Relaxed crystal structures

SrI4 (P-1), relaxed in r2SCAN:
{"group": "P-1", "cell": {"a": 6.353, "b": 8.876, "c": 9.091, "alpha": 69.68, "beta": 86.29, "gamma": 70.14}, "sites": [["Sr", "2i", 0.1543, 0.1709, 0.1119], ["I", "2i", 0.0915, 0.6551, 0.6136], ["I", "2i", 0.2225, 0.5096, 0.1604], ["I", "2i", 0.2792, 0.9717, 0.8532], ["I", "2i", 0.3856, 0.8113, 0.4238]]}

SrI4 (C2/m), relaxed in r2SCAN:
{"group": "C2/m", "cell": {"a": 8.365, "b": 4.824, "c": 13.85, "beta": 117.23}, "sites": [["Sr", "2a", 0, 0, 0], ["I", "4i", 0.4418, 0, 0.1438], ["I", "4i", 0.8504, 0, 0.4038]]}
